Relaxed surfaces of TaNb7Sn8Mn16 (Fm-3m)

Miller indices refer to the conventional cell with roughly a = 12.8 Å. A slab's termination, or an adsorbate's site, needn't be the most stable one. Unless it was free, the lattice is the bulk crystal's, which may come from another functional.

A (110) slab (48 Mn, 21 Nb, 24 Sn and 3 Ta atoms, net moment 139.8 μB), relaxed in r2SCAN with the first 32 atoms held:
96
Lattice="9.079 0 0 0 12.8396 0 0 0 26.2598" pbc="T T F"
Sn 2.272 0 11.998
Sn 6.807 0 11.998
Mn 0 1.597 12.012
Mn 4.539 1.606 12.003
Nb 2.27 3.21 12.001
Nb 6.809 3.21 12.001
Mn 0 4.813 11.999
Mn 4.539 4.823 11.989
Sn 2.267 6.42 12.003
Sn 6.812 6.42 12.003
Mn 0 8.026 11.999
Mn 4.539 8.017 11.989
Nb 2.27 9.63 12.001
Nb 6.809 9.63 12.001
Mn 0 11.243 12.012
Mn 4.539 11.233 12.003
Ta 0 0 14.27
Nb 4.539 0 14.27
Mn 2.259 1.597 14.27
Mn 6.82 1.597 14.27
Sn 0 3.213 14.27
Sn 4.539 3.21 14.27
Mn 2.272 4.813 14.27
Mn 6.807 4.813 14.27
Nb 0 6.42 14.27
Nb 4.539 6.42 14.27
Mn 2.272 8.026 14.27
Mn 6.807 8.026 14.27
Sn 0 9.626 14.27
Sn 4.539 9.63 14.27
Mn 2.259 11.243 14.27
Mn 6.82 11.243 14.27
Sn 2.271 0 7.357
Sn 6.808 0 7.357
Mn 0 1.713 7.405
Mn 4.539 1.714 7.402
Mn 0 4.709 7.402
Mn 4.539 4.723 7.439
Sn 2.272 6.42 7.361
Sn 6.807 6.42 7.361
Mn 0 8.131 7.402
Mn 4.539 8.116 7.439
Mn 0 11.126 7.405
Mn 4.539 11.126 7.402
Nb 2.274 3.214 7.56
Nb 6.805 3.214 7.56
Nb 2.274 9.626 7.56
Nb 6.805 9.626 7.56
Nb 0 0 9.706
Nb 4.539 0 9.704
Mn 2.267 1.603 9.7
Mn 6.812 1.603 9.7
Mn 2.282 4.822 9.705
Mn 6.797 4.822 9.705
Nb 0 6.42 9.705
Ta 4.539 6.42 9.71
Mn 2.282 8.017 9.705
Mn 6.797 8.017 9.705
Mn 2.267 11.236 9.7
Mn 6.812 11.236 9.7
Sn 0 3.214 9.782
Sn 4.539 3.201 9.781
Sn 0 9.626 9.782
Sn 4.539 9.638 9.781
Sn 2.272 0 16.499
Sn 6.807 0 16.499
Sn 2.266 6.42 16.489
Sn 6.813 6.42 16.489
Mn 0 1.599 16.553
Mn 4.539 1.607 16.568
Nb 2.27 3.208 16.564
Nb 6.809 3.208 16.564
Mn 0 4.812 16.57
Mn 4.539 4.823 16.569
Mn 0 8.028 16.57
Mn 4.539 8.017 16.569
Nb 2.27 9.631 16.564
Nb 6.809 9.631 16.564
Mn 0 11.24 16.553
Mn 4.539 11.232 16.568
Nb 0 0 18.705
Nb 4.539 0 18.714
Nb 0 6.42 18.716
Ta 4.539 6.42 18.67
Mn 2.27 1.503 18.875
Mn 6.809 1.503 18.875
Sn 0 3.212 18.902
Sn 4.539 3.215 18.908
Mn 2.281 4.93 18.869
Mn 6.798 4.93 18.869
Mn 2.281 7.91 18.869
Mn 6.798 7.91 18.869
Sn 0 9.627 18.902
Sn 4.539 9.625 18.908
Mn 2.27 11.336 18.875
Mn 6.809 11.336 18.875

A (100) slab (32 Mn, 14 Nb, 16 Sn and 2 Ta atoms, net moment 92.4 μB), relaxed in r2SCAN with the first 32 atoms held:
64
Lattice="9.079 0 0 0 9.079 0 0 0 26.1395" pbc="T T F"
Nb 0 0 10.663
Nb 4.539 0 10.663
Sn 2.267 2.267 10.663
Sn 6.812 2.267 10.663
Nb 0 4.539 10.663
Ta 4.539 4.539 10.663
Sn 2.267 6.812 10.663
Sn 6.812 6.812 10.663
Mn 2.272 0 12.27
Mn 6.807 0 12.27
Mn 0 2.272 12.27
Mn 4.539 2.281 12.26
Mn 2.281 4.539 12.26
Mn 6.798 4.539 12.26
Mn 0 6.807 12.27
Mn 4.539 6.798 12.26
Sn 0 0 13.87
Sn 4.539 0 13.873
Nb 2.27 2.27 13.873
Nb 6.809 2.27 13.873
Sn 0 4.539 13.873
Sn 4.539 4.539 13.877
Nb 2.27 6.809 13.873
Nb 6.809 6.809 13.873
Mn 2.259 0 15.486
Mn 6.82 0 15.486
Mn 0 2.259 15.486
Mn 4.539 2.268 15.477
Mn 2.268 4.539 15.477
Mn 6.811 4.539 15.477
Mn 0 6.82 15.486
Mn 4.539 6.811 15.477
Sn 0 0 7.39
Sn 4.539 0 7.402
Sn 0 4.539 7.402
Sn 4.539 4.539 7.391
Nb 2.272 2.272 7.547
Nb 6.807 2.272 7.547
Nb 2.272 6.807 7.547
Nb 6.807 6.807 7.547
Mn 2.269 0 9.017
Mn 6.81 0 9.017
Mn 0 2.269 9.017
Mn 4.539 2.282 9.029
Mn 2.282 4.539 9.029
Mn 6.797 4.539 9.029
Mn 0 6.81 9.017
Mn 4.539 6.797 9.029
Ta 0 0 17.093
Nb 4.539 0 17.097
Sn 2.276 2.276 17.109
Sn 6.803 2.276 17.109
Nb 0 4.539 17.097
Nb 4.539 4.539 17.105
Sn 2.276 6.803 17.109
Sn 6.803 6.803 17.109
Mn 2.25 0 18.715
Mn 6.828 0 18.715
Mn 0 2.25 18.715
Mn 4.539 2.259 18.745
Mn 2.259 4.539 18.745
Mn 6.82 4.539 18.745
Mn 0 6.828 18.715
Mn 4.539 6.82 18.745

A (111) slab (32 Mn, 14 Nb, 16 Sn and 2 Ta atoms, net moment 91.1 μB), relaxed in r2SCAN with the first 28 atoms held:
64
Lattice="9.079 0 0 -4.5395 7.8626 0 0 0 29.7259" pbc="T T F"
Sn 2.272 1.312 12.084
Sn 6.807 1.312 12.084
Sn 0 5.242 12.082
Sn 4.539 5.239 12.084
Mn 0 0 12.995
Mn -2.268 3.932 13.008
Mn 2.268 3.932 13.008
Mn 0 7.86 13.008
Nb 0 2.621 13.936
Nb 4.539 2.621 13.936
Nb -2.27 6.552 13.936
Nb 2.27 6.552 13.936
Mn 2.268 1.309 14.863
Mn 6.811 1.309 14.863
Mn 0 5.242 14.876
Mn 4.539 5.244 14.863
Sn 0 0 15.789
Sn 4.539 0.003 15.787
Sn 2.272 3.93 15.787
Sn 6.807 3.93 15.787
Mn 0 2.634 16.72
Mn 4.539 2.621 16.718
Mn -2.259 6.546 16.72
Mn 2.259 6.546 16.72
Nb 2.27 1.31 17.642
Nb 6.809 1.31 17.642
Ta 0 5.242 17.642
Nb 4.539 5.242 17.642
Mn 2.308 3.909 7.593
Mn -4.513 7.847 7.605
Sn -0.073 2.67 8.331
Sn 2.19 6.59 8.331
Sn 4.582 2.596 8.426
Sn -2.232 6.53 8.421
Mn 2.247 1.315 9.279
Mn 6.826 1.3 9.29
Mn 0.003 5.24 9.291
Mn 4.524 5.259 9.279
Nb 4.539 0 10.172
Ta 9.077 0.001 10.241
Nb -2.271 3.932 10.172
Nb 2.266 3.933 10.24
Mn -0.016 2.617 11.166
Mn 4.549 2.616 11.206
Mn -2.269 6.552 11.205
Mn 2.265 6.567 11.166
Mn 4.507 0.001 18.581
Mn 2.287 3.921 18.607
Mn 6.792 3.959 18.581
Mn -4.506 7.843 18.609
Sn -0.039 2.633 19.41
Sn 2.24 6.58 19.41
Sn 4.581 2.597 19.593
Sn -2.236 6.533 19.596
Mn 2.218 1.345 20.395
Mn 4.483 5.269 20.395
Mn 0.06 5.207 20.518
Mn 6.865 1.278 20.576
Nb -2.254 3.94 21.189
Nb 2.289 3.92 21.232
Nb -4.508 7.845 21.24
Nb 0 7.844 21.189
Mn -0.016 2.627 22.161
Mn 2.256 6.563 22.161

A (311) slab (48 Mn, 21 Nb, 24 Sn and 3 Ta atoms, net moment 137.1 μB), relaxed in r2SCAN with the first 40 atoms held:
96
Lattice="9.079 0 0 -4.5395 15.0558 0 0 0 26.0418" pbc="T T F"
Mn 0 5.477 10.837
Mn 4.539 5.482 10.849
Mn -2.259 13.006 10.83
Mn 2.259 13.006 10.83
Nb 0 2.737 11.321
Nb 4.539 2.737 11.321
Nb -2.27 10.265 11.321
Nb 2.27 10.265 11.321
Mn 2.281 7.525 11.812
Mn 6.798 7.525 11.812
Mn 0 15.049 11.793
Mn -4.539 15.053 11.806
Sn 2.267 4.788 12.288
Sn 6.812 4.788 12.288
Sn 0 12.317 12.292
Sn 4.539 12.318 12.289
Mn 2.272 2.052 12.774
Mn 6.807 2.052 12.774
Mn 0 9.58 12.771
Mn 4.539 9.568 12.775
Nb 0 6.844 13.257
Ta 4.539 6.844 13.257
Nb -2.27 14.371 13.257
Nb 2.27 14.371 13.257
Mn 0 4.107 13.743
Mn 4.539 4.12 13.738
Mn -2.272 11.635 13.74
Mn 2.272 11.635 13.74
Sn 0 1.37 14.222
Sn 4.539 1.369 14.225
Sn -2.267 8.899 14.226
Sn 2.267 8.899 14.226
Mn 2.281 6.163 14.702
Mn 6.798 6.163 14.702
Mn 0 13.69 14.708
Mn 4.539 13.694 14.721
Nb 2.27 3.422 15.193
Nb 6.809 3.422 15.193
Nb 0 10.95 15.193
Nb 4.539 10.95 15.193
Nb 2.275 2.204 7.706
Nb 6.804 2.204 7.706
Nb 0 9.745 7.702
Nb 4.539 9.745 7.7
Mn 0 7.021 7.931
Mn 4.539 7.023 7.923
Mn -2.219 14.536 7.942
Mn 2.219 14.536 7.942
Sn 0 4.132 8.357
Sn 4.539 4.135 8.361
Sn -2.262 11.667 8.356
Sn 2.262 11.667 8.356
Mn 0 1.193 8.756
Mn 4.539 1.189 8.773
Mn -2.27 8.731 8.759
Mn 2.27 8.731 8.759
Nb 2.272 6.107 9.373
Nb 6.807 6.107 9.373
Ta 0 13.637 9.403
Nb 4.539 13.633 9.362
Mn 2.27 3.418 9.877
Mn 6.809 3.418 9.877
Mn 0 10.949 9.881
Mn 4.539 10.95 9.875
Sn 2.265 0.709 10.397
Sn 6.814 0.709 10.397
Sn 0 8.234 10.399
Sn 4.539 8.235 10.39
Mn 2.259 0.664 15.638
Mn 6.82 0.664 15.638
Mn 0 8.197 15.638
Mn 4.539 8.189 15.624
Sn 0 5.458 16.141
Sn -2.261 12.982 16.143
Sn 2.261 12.982 16.143
Sn 4.539 5.456 16.153
Mn 0 2.755 16.68
Mn 4.539 2.763 16.689
Mn -2.27 10.293 16.691
Mn 2.27 10.293 16.691
Ta 0 0.012 17.076
Nb 4.539 0.013 17.099
Nb -2.271 7.54 17.097
Nb 2.271 7.54 17.097
Mn 2.268 4.862 17.726
Mn 6.811 4.862 17.726
Mn 0 12.397 17.741
Mn 4.539 12.412 17.708
Sn 2.262 2.008 18.08
Sn 6.817 2.008 18.08
Sn 0 9.538 18.082
Sn 4.539 9.541 18.071
Mn 0 6.776 18.566
Mn 4.539 6.781 18.571
Mn -2.305 14.315 18.553
Mn 2.305 14.315 18.553
